Relaxed structures: Pm-3m BaZrO3(110) on P-43m Cu3VS4(110)

3 cells of BaZrO3(110) on 2 of Cu3VS4(110), with [1-11] along [1-10]; the film is strained by +4.0% and +4.0% in the plane and −2.4% along its normal. The learned potential PET-MAD placed the film on the substrate, for up to three pairs of terminations. DFT then relaxed up to 6 Å on each side of the interface, with the rest of the substrate held and the rest of the film rigid, and the same atoms of each slab alone.

The interface (21 Ba, 36 Cu, 63 O, 48 S, 12 V and 21 Zr atoms), relaxed in r2SCAN+rVV10:
201
Lattice="0 7.5549 0 -10.6843 0 0 0 0 57.6" pbc="T T F"
S -6.729 0.12 7.128
S -1.387 0.12 7.128
Cu -7.782 1.986 7.49
Cu -2.44 1.986 7.49
Cu -5.342 0.023 8.939
Cu 0 0.023 8.939
S -9.258 5.793 8.9
S -3.916 5.793 8.9
V -8.016 7.538 8.934
V -2.674 7.538 8.934
S -9.322 1.861 9.022
S -3.98 1.861 9.022
S -6.744 7.523 10.74
S -1.402 7.523 10.74
Cu -8.056 5.657 10.828
Cu -2.714 5.657 10.828
Cu -7.989 1.869 10.866
Cu -2.647 1.869 10.866
S -6.742 3.78 10.944
S -1.4 3.78 10.944
S -9.287 1.975 12.743
S -3.945 1.975 12.743
V -8.013 3.777 12.743
Cu -5.342 3.777 12.743
V -2.671 3.777 12.743
Cu 0 3.777 12.743
S -9.287 5.58 12.743
S -3.945 5.58 12.743
S -6.739 3.777 14.545
S -1.397 3.777 14.545
Cu -8.013 1.889 14.632
Cu -2.671 1.889 14.632
Cu -8.013 5.666 14.632
Cu -2.671 5.666 14.632
S -6.739 0 14.719
S -1.397 0 14.719
V -8.013 0 16.521
Cu -5.342 0 16.521
V -2.671 0 16.521
Cu 0 0 16.521
S -9.287 1.802 16.521
S -3.945 1.802 16.521
S -9.287 5.753 16.521
S -3.945 5.753 16.521
S -6.739 0 18.323
S -1.397 0 18.323
Cu -8.013 1.889 18.409
Cu -2.671 1.889 18.409
Cu -8.013 5.666 18.409
Cu -2.671 5.666 18.409
S -6.739 3.777 18.496
S -1.397 3.777 18.496
S -9.287 1.975 20.298
S -3.945 1.975 20.298
V -8.013 3.777 20.298
Cu -5.342 3.777 20.298
V -2.671 3.777 20.298
Cu 0 3.777 20.298
S -9.287 5.58 20.298
S -3.945 5.58 20.298
S -6.739 3.777 22.1
S -1.397 3.777 22.1
Cu -8.013 1.889 22.187
Cu -2.671 1.889 22.187
Cu -8.013 5.666 22.187
Cu -2.671 5.666 22.187
S -6.739 0 22.273
S -1.397 0 22.273
S -3.998 1.716 24.013
S -9.306 5.821 24.041
Cu -10.68 0.092 24.082
V -8.004 0.053 24.085
S -9.236 1.873 24.136
S -3.918 5.671 24.105
Cu -5.346 7.447 24.071
V -2.679 7.496 24.064
S -6.726 0.031 25.882
Cu -2.829 1.776 25.902
S -1.378 3.554 25.936
Cu -8.07 5.724 25.91
S -1.412 7.514 25.864
Cu -7.862 2 26.048
Cu -2.529 5.533 25.96
S -6.656 3.964 26.14
S -9.561 5.587 27.624
Cu -10.573 3.502 27.705
S -4.117 1.97 27.756
V -2.576 3.462 27.794
V -7.959 4.06 27.914
Cu -5.239 3.99 27.988
S -8.853 2.091 28.112
S -3.506 5.486 28.06
Cu -8.453 6.245 29.372
S -1.21 2.949 29.458
Cu -2.041 5.038 29.6
S -6.796 4.729 29.67
O -8.704 7.454 30.795
O -5.168 2.535 31.01
O -1.716 5.512 31.33
Ba -7.669 2.357 31.719
Ba -0.563 0.11 31.994
Ba -4.304 4.997 32.032
Zr -4.254 1.396 32.211
Zr -0.721 3.951 32.206
O -9.565 4.934 32.197
Zr -7.801 6.325 32.184
O -5.974 7.408 32.232
O -2.418 2.485 32.298
O -10.302 2.342 33.296
O -6.79 4.757 33.297
O -3.165 7.304 33.303
O -8.597 7.406 33.638
O -5.009 2.313 33.771
O -1.374 4.795 33.835
Zr -9.556 1.298 34.944
O -4.237 5.012 34.941
Zr -2.439 6.319 34.943
O -0.65 7.543 34.95
Ba -6.021 0.033 35.025
O -7.777 2.478 35.02
Ba -2.456 2.564 35.036
Zr -6.028 3.768 34.967
Ba -9.587 5.065 35.019
O -10.456 2.509 36.415
O -5.114 2.509 36.415
O -6.894 5.027 36.415
O -1.552 5.027 36.415
O -8.675 7.546 36.415
O -3.333 7.546 36.415
Zr -4.223 1.25 37.863
Ba -7.785 2.509 37.863
O -2.442 2.509 37.863
Zr -0.662 3.768 37.863
O -9.565 5.027 37.863
Ba -4.223 5.027 37.863
Zr -7.785 6.286 37.863
O -6.004 7.546 37.863
Ba -0.662 7.546 37.863
O -10.456 2.509 39.31
O -5.114 2.509 39.31
O -6.894 5.027 39.31
O -1.552 5.027 39.31
O -8.675 7.546 39.31
O -3.333 7.546 39.31
Zr -9.565 1.25 40.758
O -7.785 2.509 40.758
Ba -2.442 2.509 40.758
Zr -6.004 3.768 40.758
Ba -9.565 5.027 40.758
O -4.223 5.027 40.758
Zr -2.442 6.286 40.758
Ba -6.004 7.546 40.758
O -0.662 7.546 40.758
O -10.456 2.509 42.205
O -5.114 2.509 42.205
O -6.894 5.027 42.205
O -1.552 5.027 42.205
O -8.675 7.546 42.205
O -3.333 7.546 42.205
Zr -4.223 1.25 43.653
Ba -7.785 2.509 43.653
O -2.442 2.509 43.653
Zr -0.662 3.768 43.653
O -9.565 5.027 43.653
Ba -4.223 5.027 43.653
Zr -7.785 6.286 43.653
O -6.004 7.546 43.653
Ba -0.662 7.546 43.653
O -10.456 2.509 45.1
O -5.114 2.509 45.1
O -6.894 5.027 45.1
O -1.552 5.027 45.1
O -8.675 7.546 45.1
O -3.333 7.546 45.1
Ba -6.022 0.015 46.506
Ba -2.461 2.534 46.506
Ba -9.584 5.052 46.506
Zr -9.584 1.277 46.569
O -7.774 2.495 46.562
Zr -6.022 3.795 46.569
O -4.212 5.013 46.562
Zr -2.461 6.314 46.569
O -0.651 7.531 46.562
O -4.974 2.31 47.749
O -1.413 4.828 47.749
O -8.536 7.346 47.749
O -10.287 2.275 48.228
O -6.726 4.793 48.228
O -3.164 7.312 48.228
Zr -4.344 1.412 49.368
O -2.376 2.422 49.376
Zr -0.783 3.931 49.368
O -9.499 4.941 49.376
Zr -7.905 6.449 49.368
O -5.938 7.459 49.376
Ba -7.758 2.473 49.513
Ba -4.197 4.991 49.513
Ba -0.636 7.509 49.513
O -8.796 0.168 50.477
O -5.235 2.686 50.477
O -1.674 5.204 50.477

The strained slab of Pm-3m BaZrO3(110) alone (21 Ba, 63 O and 21 Zr atoms), relaxed in r2SCAN+rVV10:
105
Lattice="0 7.5549 0 -10.6843 0 0 0 0 33.6" pbc="T T F"
O -8.761 0.118 7.083
O -5.199 2.637 7.083
O -1.637 5.155 7.083
Ba -7.727 2.438 8.046
Ba -4.163 4.953 8.045
Ba -0.602 7.474 8.046
Zr -4.308 1.378 8.202
O -2.357 2.392 8.204
Zr -0.745 3.897 8.202
O -9.478 4.908 8.203
Zr -7.868 6.415 8.202
O -5.917 7.427 8.203
O -10.258 2.232 9.325
O -6.696 4.751 9.326
O -3.135 7.27 9.327
O -4.95 2.28 9.811
O -1.387 4.8 9.811
O -8.511 7.317 9.811
Zr -9.552 1.25 10.994
O -7.75 2.459 10.997
Zr -5.992 3.767 10.993
O -4.188 4.977 10.998
Zr -2.43 6.286 10.994
O -0.626 7.495 10.998
Ba -2.438 2.513 11.056
Ba -9.562 5.035 11.058
Ba -5.998 7.548 11.056
O -10.429 2.476 12.456
O -5.087 2.476 12.456
O -6.868 4.994 12.456
O -1.526 4.994 12.456
O -8.649 7.513 12.456
O -3.306 7.513 12.456
Zr -4.197 1.217 13.904
Ba -7.758 2.476 13.904
O -2.416 2.476 13.904
Zr -0.635 3.735 13.904
O -9.539 4.994 13.904
Ba -4.197 4.994 13.904
Zr -7.758 6.253 13.904
O -5.978 7.513 13.904
Ba -0.635 7.513 13.904
O -10.429 2.476 15.351
O -5.087 2.476 15.351
O -6.868 4.994 15.351
O -1.526 4.994 15.351
O -8.649 7.513 15.351
O -3.306 7.513 15.351
Zr -9.539 1.217 16.799
O -7.758 2.476 16.799
Ba -2.416 2.476 16.799
Zr -5.978 3.735 16.799
Ba -9.539 4.994 16.799
O -4.197 4.994 16.799
Zr -2.416 6.253 16.799
Ba -5.978 7.513 16.799
O -0.635 7.513 16.799
O -10.429 2.476 18.246
O -5.087 2.476 18.246
O -6.868 4.994 18.246
O -1.526 4.994 18.246
O -8.649 7.513 18.246
O -3.306 7.513 18.246
Zr -4.197 1.217 19.694
Ba -7.758 2.476 19.694
O -2.416 2.476 19.694
Zr -0.635 3.735 19.694
O -9.539 4.994 19.694
Ba -4.197 4.994 19.694
Zr -7.758 6.253 19.694
O -5.978 7.513 19.694
Ba -0.635 7.513 19.694
O -10.429 2.476 21.141
O -5.087 2.476 21.141
O -6.868 4.994 21.141
O -1.526 4.994 21.141
O -8.649 7.513 21.141
O -3.306 7.513 21.141
Ba -2.434 2.501 22.547
Ba -9.557 5.019 22.547
Ba -5.996 7.537 22.547
Zr -9.557 1.244 22.61
O -7.747 2.462 22.603
Zr -5.996 3.762 22.61
O -4.186 4.98 22.603
Zr -2.434 6.281 22.61
O -0.624 7.498 22.603
O -4.948 2.277 23.79
O -1.387 4.795 23.79
O -8.509 7.313 23.79
O -10.261 2.242 24.269
O -6.699 4.76 24.269
O -3.138 7.279 24.269
Zr -4.317 1.379 25.409
O -2.35 2.389 25.417
Zr -0.756 3.898 25.409
O -9.473 4.908 25.417
Zr -7.879 6.416 25.409
O -5.911 7.426 25.417
Ba -7.732 2.439 25.554
Ba -4.17 4.958 25.554
Ba -0.609 7.476 25.554
O -8.77 0.135 26.518
O -5.208 2.653 26.518
O -1.647 5.171 26.518
